Relaxed structures: Fd-3m LuIr2(100) on Im-3m Ta(110)

3 cells of LuIr2(100) on 11 of Ta(110), with [011] along [1-13]; the film is strained by +4.0% and −2.0% in the plane and −0.7% along its normal. The learned potential PET-MAD placed the film on the substrate, for up to three pairs of terminations. DFT then relaxed up to 6 Å on each side of the interface, with the rest of the substrate held and the rest of the film rigid, and the same atoms of each slab alone.

The interface (42 Ir, 21 Lu and 55 Ta atoms), relaxed in r2SCAN+rVV10:
118
Lattice="0.9509 5.3791 0 -15.2144 2.6896 0 0 0 36" pbc="T T F"
Ta -12.361 2.687 6.504
Ta -9.508 2.687 6.504
Ta -6.656 2.687 6.504
Ta -3.803 2.687 6.504
Ta -0.95 2.687 6.504
Ta -13.312 5.377 6.504
Ta -10.459 5.377 6.504
Ta -7.607 5.377 6.504
Ta -4.754 5.377 6.504
Ta -1.901 5.377 6.504
Ta 0.952 5.377 6.504
Ta -4.754 1.344 8.71
Ta -1.902 1.344 8.71
Ta -14.263 4.034 8.71
Ta -11.411 4.034 8.71
Ta -8.558 4.034 8.71
Ta -5.705 4.034 8.71
Ta -2.852 4.034 8.71
Ta 0 4.034 8.71
Ta -12.361 6.723 8.71
Ta -9.509 6.723 8.71
Ta -6.656 6.723 8.71
Ta 0 0 11.074
Ta -12.362 2.69 11.074
Ta -9.509 2.69 11.074
Ta -6.656 2.69 11.074
Ta -3.804 2.69 11.074
Ta -0.951 2.69 11.074
Ta -13.313 5.379 11.074
Ta -10.46 5.379 11.074
Ta -7.607 5.379 11.074
Ta -4.755 5.379 11.074
Ta -1.902 5.379 11.074
Ta -4.753 1.363 13.373
Ta -1.876 1.419 13.394
Ta -11.413 4.01 13.397
Ta -8.582 3.959 13.394
Ta -5.705 4.015 13.373
Ta -14.26 4.057 13.397
Ta -2.824 4.099 13.369
Ta 0.026 4.099 13.398
Ta -12.361 6.724 13.362
Ta -9.534 6.658 13.398
Ta -6.684 6.659 13.369
Ta -6.754 2.537 15.639
Ta -3.703 2.841 15.639
Ta -9.623 2.527 15.733
Ta -12.441 2.647 15.676
Ta -0.834 2.85 15.733
Ta -7.648 5.236 15.661
Ta -13.231 5.42 15.676
Ta -1.858 5.521 15.661
Ta -0.029 0.057 15.808
Ta -10.428 5.321 15.808
Ta -4.753 5.379 15.8
Ir -4.481 1.525 17.575
Ir -5.975 3.853 17.574
Ir -1.784 1.592 17.738
Ir -8.672 3.785 17.738
Ir -11.526 3.886 17.733
Ir -14.143 4.18 17.733
Lu -12.36 6.723 18.549
Lu -2.239 4.516 18.608
Lu -7.267 6.239 18.608
Ir -0.46 0.282 19.551
Ir -10.457 2.438 19.598
Ir 0.002 2.938 19.599
Ir -9.996 5.094 19.552
Ir -5.511 1.432 19.797
Ir -4.946 3.942 19.797
Lu -2.717 2.029 20.543
Lu -7.738 3.346 20.542
Lu -12.834 4.033 20.486
Ir -0.945 4.648 21.443
Ir -3.455 5.17 21.446
Ir -6.051 5.584 21.446
Ir -8.56 6.107 21.443
Ir -11.087 6.646 21.35
Ir -13.633 6.8 21.351
Lu -0.155 1.753 22.367
Lu -10.299 3.623 22.367
Lu -5.227 2.688 22.461
Ir -2.93 0.894 23.278
Ir -8.002 1.79 23.278
Ir -13.073 2.687 23.278
Ir -2.454 3.581 23.276
Ir -7.526 4.478 23.276
Ir -12.597 5.374 23.276
Lu 0.318 4.481 24.182
Lu -4.754 5.377 24.182
Lu -9.825 6.274 24.182
Ir -1.419 2.022 25.122
Ir -3.961 2.463 25.125
Ir -6.49 2.919 25.122
Ir -9.032 3.359 25.125
Ir -11.562 3.815 25.122
Ir -14.104 4.256 25.125
Lu -2.215 4.927 26.039
Lu -7.286 5.823 26.039
Lu -12.358 6.72 26.039
Ir -0.4 0.417 26.967
Ir -5.471 1.313 26.967
Ir -10.543 2.21 26.967
Ir 0.086 3.145 26.984
Ir -4.986 4.042 26.984
Ir -10.057 4.938 26.984
Lu -2.695 2.233 27.728
Lu -7.766 3.129 27.728
Lu -12.838 4.026 27.728
Ir -1.02 4.713 28.795
Ir -3.402 5.142 28.786
Ir -6.091 5.61 28.795
Ir -8.473 6.039 28.786
Ir -11.163 6.506 28.795
Ir -13.545 6.935 28.786
Lu -0.162 1.779 29.512
Lu -5.233 2.676 29.512
Lu -10.305 3.572 29.512

The strained slab of Fd-3m LuIr2(100) alone (42 Ir and 21 Lu atoms), relaxed in r2SCAN+rVV10:
63
Lattice="0.9509 5.3791 0 -15.2144 2.6896 0 0 0 25.6" pbc="T T F"
Ir -1.47 2.019 6.986
Ir -3.908 2.451 6.984
Ir -6.542 2.915 6.986
Ir -8.979 3.347 6.984
Ir -11.613 3.812 6.986
Ir -14.051 4.244 6.984
Lu -2.216 4.925 7.699
Lu -7.288 5.822 7.699
Lu -12.359 6.718 7.699
Ir -0.39 0.461 8.754
Ir -5.461 1.358 8.754
Ir -10.533 2.254 8.754
Ir 0.08 3.112 8.755
Ir -4.992 4.008 8.755
Ir -10.063 4.905 8.755
Lu -2.691 2.236 9.554
Lu -7.763 3.132 9.554
Lu -12.834 4.029 9.554
Ir -0.987 4.708 10.491
Ir -3.445 5.143 10.492
Ir -6.058 5.604 10.491
Ir -8.516 6.04 10.492
Ir -11.129 6.501 10.491
Ir -13.588 6.936 10.492
Lu -0.154 1.788 11.46
Lu -5.226 2.685 11.46
Lu -10.297 3.581 11.46
Ir -2.929 0.89 12.378
Ir -8 1.786 12.378
Ir -13.072 2.683 12.378
Ir -2.453 3.578 12.377
Ir -7.524 4.474 12.377
Ir -12.596 5.371 12.377
Lu 0.319 4.477 13.282
Lu -4.752 5.374 13.282
Lu -9.824 6.27 13.282
Ir -1.417 2.018 14.222
Ir -3.959 2.459 14.225
Ir -6.489 2.915 14.222
Ir -9.031 3.356 14.225
Ir -11.56 3.812 14.222
Ir -14.102 4.252 14.225
Lu -2.213 4.923 15.14
Lu -7.285 5.82 15.14
Lu -12.356 6.716 15.14
Ir -0.398 0.413 16.068
Ir -5.47 1.31 16.068
Ir -10.541 2.206 16.068
Ir 0.087 3.142 16.085
Ir -4.984 4.038 16.085
Ir -10.055 4.935 16.085
Lu -2.693 2.229 16.828
Lu -7.765 3.126 16.828
Lu -12.836 4.022 16.828
Ir -1.018 4.71 17.896
Ir -3.4 5.139 17.886
Ir -6.09 5.606 17.896
Ir -8.472 6.035 17.886
Ir -11.161 6.503 17.896
Ir -13.543 6.932 17.886
Lu -0.16 1.776 18.613
Lu -5.231 2.672 18.613
Lu -10.303 3.569 18.613

The interface (42 Ir, 21 Lu and 55 Ta atoms), relaxed in r2SCAN+rVV10:
118
Lattice="0.9509 5.3791 0 -15.2144 2.6896 0 0 0 38.4" pbc="T T F"
Ta -12.361 2.687 7.627
Ta -9.508 2.687 7.627
Ta -6.656 2.687 7.627
Ta -3.803 2.687 7.627
Ta -0.95 2.687 7.627
Ta -13.312 5.377 7.627
Ta -10.459 5.377 7.627
Ta -7.607 5.377 7.627
Ta -4.754 5.377 7.627
Ta -1.901 5.377 7.627
Ta 0.952 5.377 7.627
Ta -4.754 1.344 9.832
Ta -1.902 1.344 9.832
Ta -14.263 4.034 9.832
Ta -11.411 4.034 9.832
Ta -8.558 4.034 9.832
Ta -5.705 4.034 9.832
Ta -2.852 4.034 9.832
Ta 0 4.034 9.832
Ta -12.361 6.723 9.832
Ta -9.509 6.723 9.832
Ta -6.656 6.723 9.832
Ta 0 0 12.197
Ta -12.362 2.69 12.197
Ta -9.509 2.69 12.197
Ta -6.656 2.69 12.197
Ta -3.804 2.69 12.197
Ta -0.951 2.69 12.197
Ta -13.313 5.379 12.197
Ta -10.46 5.379 12.197
Ta -7.607 5.379 12.197
Ta -4.755 5.379 12.197
Ta -1.902 5.379 12.197
Ta -4.746 1.305 14.51
Ta -1.866 1.394 14.525
Ta -11.394 4.031 14.542
Ta -8.551 3.981 14.508
Ta -5.702 3.977 14.49
Ta -2.839 4.04 14.515
Ta -14.219 4.111 14.462
Ta 0.007 4.088 14.521
Ta -9.505 6.689 14.524
Ta -6.655 6.665 14.517
Ta -12.348 6.781 14.48
Ta -0.021 0.238 16.724
Ta -1.94 5.373 16.725
Ta -12.363 2.638 16.841
Ta -6.646 2.581 16.799
Ta -4.808 5.234 16.801
Ta -7.556 5.264 16.819
Ta -13.146 5.507 16.773
Ta -9.476 2.588 16.86
Ta -3.768 2.63 16.88
Ta -10.366 5.282 16.891
Ta -0.848 2.922 17.141
Ir -4.71 1.046 18.792
Ir -14.081 4.278 18.781
Ir -13.957 7.032 18.842
Ir -11.354 3.744 18.873
Ir -5.718 3.727 18.883
Ir -8.447 3.919 18.898
Ir -2.88 3.916 18.913
Ir -9.03 6.523 18.982
Lu -2.008 0.838 19.453
Lu -6.421 6.503 19.565
Lu -11.561 6.42 19.699
Ir -0.633 3.253 19.999
Lu -4.63 2.2 21.179
Lu -9.818 2.858 21.156
Lu -14.696 3.401 21.277
Ir -7.043 3.676 21.688
Ir -12.087 4.413 21.825
Ir -1.996 2.741 22.047
Ir -1.392 5.244 21.995
Ir -6.543 6.14 22.173
Ir -11.651 6.946 22.265
Lu -9.288 5.465 22.939
Lu -14.416 6.18 22.944
Lu -4.203 4.718 22.964
Ir -5.937 2.336 23.721
Ir -0.92 1.164 23.812
Ir -3.482 1.539 23.782
Ir -8.491 2.576 23.764
Ir -11.022 3.066 23.801
Ir -13.556 3.459 23.855
Lu -1.688 4.124 24.767
Lu -6.76 5.02 24.767
Lu -11.831 5.917 24.767
Ir -4.463 3.226 25.671
Ir -9.534 4.123 25.671
Ir -14.605 5.019 25.671
Ir -3.987 5.914 25.67
Ir -9.058 6.81 25.67
Ir -14.13 7.707 25.67
Lu -2.21 1.443 26.563
Lu -7.281 2.339 26.563
Lu -12.353 3.236 26.563
Ir -2.911 4.347 27.493
Ir -7.983 5.244 27.493
Ir -13.054 6.14 27.493
Ir -0.382 3.893 27.586
Ir -5.454 4.79 27.586
Ir -10.525 5.686 27.586
Lu -4.809 1.903 28.375
Lu -9.881 2.799 28.375
Lu -14.952 3.696 28.375
Ir -1.985 2.702 29.313
Ir -7.057 3.599 29.313
Ir -12.128 4.495 29.313
Ir -1.478 5.556 29.318
Ir -6.55 6.452 29.318
Ir -11.621 7.349 29.318
Lu -4.24 4.572 30.189
Lu -9.311 5.469 30.189
Lu -14.383 6.365 30.189
Ir -3.904 1.733 30.788
Ir -8.976 2.63 30.788
Ir -14.047 3.526 30.788

The strained slab of Fd-3m LuIr2(100) alone (42 Ir and 21 Lu atoms), relaxed in r2SCAN+rVV10:
63
Lattice="0.9509 5.3791 0 -15.2144 2.6896 0 0 0 25.6" pbc="T T F"
Ir -4.755 0.87 6.776
Ir -9.826 1.767 6.776
Ir -14.898 2.663 6.776
Lu -2.038 1.462 7.328
Lu -7.109 2.358 7.328
Lu -12.181 3.255 7.328
Ir -0.27 3.843 8.211
Ir -2.877 4.293 8.208
Ir -5.342 4.739 8.211
Ir -7.949 5.189 8.208
Ir -10.413 5.636 8.211
Ir -13.02 6.086 8.208
Lu -4.571 1.927 9.166
Lu -9.642 2.824 9.166
Lu -14.714 3.72 9.166
Ir -1.819 2.685 9.998
Ir -6.891 3.581 9.998
Ir -11.962 4.477 9.998
Ir -1.341 5.408 9.981
Ir -6.412 6.304 9.981
Ir -11.484 7.2 9.982
Lu -4.1 4.548 10.901
Lu -9.171 5.445 10.901
Lu -14.243 6.341 10.901
Ir -0.799 1.112 11.883
Ir -3.333 1.561 11.867
Ir -5.871 2.009 11.883
Ir -8.405 2.456 11.867
Ir -10.942 2.907 11.883
Ir -13.476 3.353 11.867
Lu -1.567 4.02 12.806
Lu -6.639 4.916 12.806
Lu -11.71 5.813 12.806
Ir -4.342 3.122 13.71
Ir -9.413 4.019 13.71
Ir -14.485 4.915 13.71
Ir -3.866 5.81 13.709
Ir -8.937 6.706 13.709
Ir -14.009 7.603 13.709
Lu -2.089 1.339 14.602
Lu -7.16 2.235 14.602
Lu -12.232 3.132 14.602
Ir -2.79 4.243 15.532
Ir -7.862 5.14 15.532
Ir -12.933 6.036 15.532
Ir -0.261 3.789 15.625
Ir -5.333 4.686 15.625
Ir -10.404 5.582 15.625
Lu -4.689 1.799 16.414
Lu -9.76 2.695 16.414
Lu -14.831 3.592 16.414
Ir -1.864 2.598 17.352
Ir -6.936 3.495 17.352
Ir -12.007 4.391 17.352
Ir -1.358 5.452 17.357
Ir -6.429 6.349 17.357
Ir -11.501 7.245 17.357
Lu -4.119 4.468 18.228
Lu -9.19 5.365 18.228
Lu -14.262 6.261 18.228
Ir -3.783 1.629 18.827
Ir -8.855 2.526 18.827
Ir -13.926 3.422 18.827

The interface (42 Ir, 21 Lu and 55 Ta atoms), relaxed in r2SCAN+rVV10:
118
Lattice="0.9509 5.3791 0 -15.2144 2.6896 0 0 0 35.84" pbc="T T F"
Ta -12.361 2.687 6.553
Ta -9.508 2.687 6.553
Ta -6.656 2.687 6.553
Ta -3.803 2.687 6.553
Ta -0.95 2.687 6.553
Ta -13.312 5.377 6.553
Ta -10.459 5.377 6.553
Ta -7.607 5.377 6.553
Ta -4.754 5.377 6.553
Ta -1.901 5.377 6.553
Ta 0.952 5.377 6.553
Ta -4.754 1.344 8.758
Ta -1.902 1.344 8.758
Ta -14.263 4.034 8.758
Ta -11.411 4.034 8.758
Ta -8.558 4.034 8.758
Ta -5.705 4.034 8.758
Ta -2.852 4.034 8.758
Ta 0 4.034 8.758
Ta -12.361 6.723 8.758
Ta -9.509 6.723 8.758
Ta -6.656 6.723 8.758
Ta 0 0 11.123
Ta -12.362 2.69 11.123
Ta -9.509 2.69 11.123
Ta -6.656 2.69 11.123
Ta -3.804 2.69 11.123
Ta -0.951 2.69 11.123
Ta -13.313 5.379 11.123
Ta -10.46 5.379 11.123
Ta -7.607 5.379 11.123
Ta -4.755 5.379 11.123
Ta -1.902 5.379 11.123
Ta -4.786 1.312 13.424
Ta -1.889 1.355 13.396
Ta -2.882 4.003 13.4
Ta 0.007 4.033 13.408
Ta -14.225 4.067 13.428
Ta -11.388 4.041 13.486
Ta -8.568 4.02 13.456
Ta -5.737 4.013 13.463
Ta -9.511 6.714 13.472
Ta -6.667 6.715 13.457
Ta -12.329 6.752 13.45
Ta -1.918 5.379 15.566
Ta -14.253 8.064 15.606
Ta -3.856 2.601 15.696
Ta -7.603 5.409 15.74
Ta -13.234 5.484 15.739
Ta -9.536 2.611 15.771
Ta -0.936 2.702 15.821
Ta -12.302 2.754 15.837
Ta -4.823 5.303 15.786
Ta -6.654 2.668 15.852
Ta -10.48 5.363 15.887
Ir -2.07 1.202 17.678
Ir -4.897 1.335 17.762
Ir 0.154 4.159 17.757
Ir -6.682 6.607 17.937
Ir -12.207 6.761 17.885
Lu -14.295 3.969 18.021
Lu -8.539 4.011 17.986
Lu -2.821 4.153 18.036
Ir -9.471 6.765 18.008
Lu -11.318 4.144 19.183
Lu -5.857 3.595 19.301
Lu -1.016 2.586 19.785
Ir -3.704 1.699 20.089
Ir -13.477 5.978 20.095
Ir -8.846 2.508 20.152
Ir -8.29 5.355 20.216
Ir -13.871 3.12 20.404
Ir -3.293 4.582 20.485
Lu -5.571 6.277 21.093
Lu -10.658 6.846 21.06
Lu -0.483 5.247 21.185
Ir -4.841 3.083 22.006
Ir -7.292 3.724 21.978
Ir -9.874 4.029 21.959
Ir -12.332 4.586 21.988
Ir 0.341 2.261 22.122
Ir -2.304 2.753 22.153
Lu -3.034 5.65 23
Lu -8.106 6.547 23
Lu -13.177 7.443 23
Ir -1.212 1.165 23.903
Ir -6.284 2.061 23.903
Ir -11.355 2.958 23.903
Ir -0.737 3.856 23.904
Ir -5.809 4.753 23.904
Ir -10.88 5.649 23.904
Lu -3.509 2.958 24.811
Lu -8.58 3.855 24.811
Lu -13.652 4.751 24.811
Ir 0.756 4.979 25.761
Ir -1.739 5.425 25.773
Ir -4.316 5.875 25.761
Ir -6.811 6.322 25.773
Ir -9.387 6.772 25.761
Ir -11.883 7.218 25.773
Lu -0.97 2.51 26.713
Lu -6.042 3.407 26.713
Lu -11.113 4.303 26.713
Ir -3.272 4.3 27.542
Ir -8.343 5.196 27.542
Ir -13.415 6.093 27.542
Ir -3.746 1.612 27.551
Ir -8.818 2.508 27.551
Ir -13.889 3.405 27.551
Lu -0.488 5.202 28.598
Lu -5.56 6.098 28.598
Lu -10.631 6.995 28.598
Ir 0.233 2.296 29.296
Ir -2.187 2.721 29.285
Ir -4.839 3.192 29.296
Ir -7.258 3.618 29.285
Ir -9.91 4.089 29.296
Ir -12.329 4.514 29.285

The strained slab of Fd-3m LuIr2(100) alone (42 Ir and 21 Lu atoms), relaxed in r2SCAN+rVV10:
63
Lattice="0.9509 5.3791 0 -15.2144 2.6896 0 0 0 25.6" pbc="T T F"
Lu -3.463 3.028 6.976
Lu -8.692 3.537 6.977
Lu -13.796 4.4 6.968
Ir 0.645 4.807 7.72
Ir -1.684 5.531 7.717
Ir -4.404 5.648 7.711
Ir -6.717 6.422 7.746
Ir -9.47 6.605 7.708
Ir -11.806 7.3 7.752
Lu -6.066 3.346 8.808
Lu -11.172 4.222 8.819
Lu -0.997 2.442 8.856
Ir -8.326 5.064 9.426
Ir -13.402 5.947 9.42
Ir -3.831 1.581 9.496
Ir -3.211 4.244 9.522
Ir -8.916 2.401 9.579
Ir -13.994 3.289 9.579
Lu -0.519 5.135 10.464
Lu -5.587 6.044 10.453
Lu -10.661 6.921 10.456
Ir 0.313 2.374 11.403
Ir -2.298 2.547 11.405
Ir -4.771 3.268 11.386
Ir -7.356 3.478 11.394
Ir -9.838 4.172 11.38
Ir -12.431 4.37 11.4
Lu -3.05 5.604 12.336
Lu -8.121 6.501 12.336
Lu -13.193 7.397 12.336
Ir -1.228 1.118 13.24
Ir -6.299 2.015 13.24
Ir -11.371 2.911 13.24
Ir -0.753 3.81 13.241
Ir -5.824 4.706 13.241
Ir -10.896 5.603 13.241
Lu -3.524 2.912 14.148
Lu -8.596 3.809 14.148
Lu -13.667 4.705 14.148
Ir 0.741 4.933 15.098
Ir -1.755 5.379 15.109
Ir -4.331 5.829 15.098
Ir -6.827 6.276 15.109
Ir -9.402 6.726 15.098
Ir -11.898 7.172 15.109
Lu -0.986 2.464 16.05
Lu -6.057 3.36 16.05
Lu -11.129 4.257 16.05
Ir -3.762 1.566 16.888
Ir -8.834 2.462 16.888
Ir -13.905 3.359 16.888
Ir -3.287 4.253 16.878
Ir -8.358 5.15 16.878
Ir -13.43 6.046 16.878
Lu -0.504 5.155 17.934
Lu -5.575 6.052 17.934
Lu -10.647 6.948 17.934
Ir 0.217 2.25 18.632
Ir -2.202 2.675 18.622
Ir -4.854 3.146 18.632
Ir -7.274 3.572 18.622
Ir -9.926 4.043 18.632
Ir -12.345 4.468 18.622
